Relaxed crystal structures

YPdAl (P-62m), relaxed in PBE:
{"group": "P-62m", "cell": {"a": 7.251, "c": 3.979}, "sites": [["Y", "3f", 0.4155, 0, 0], ["Pd", "1a", 0, 0, 0], ["Pd", "2d", "1/3", "2/3", 0.5], ["Al", "3g", 0.76, 0, 0.5]]}
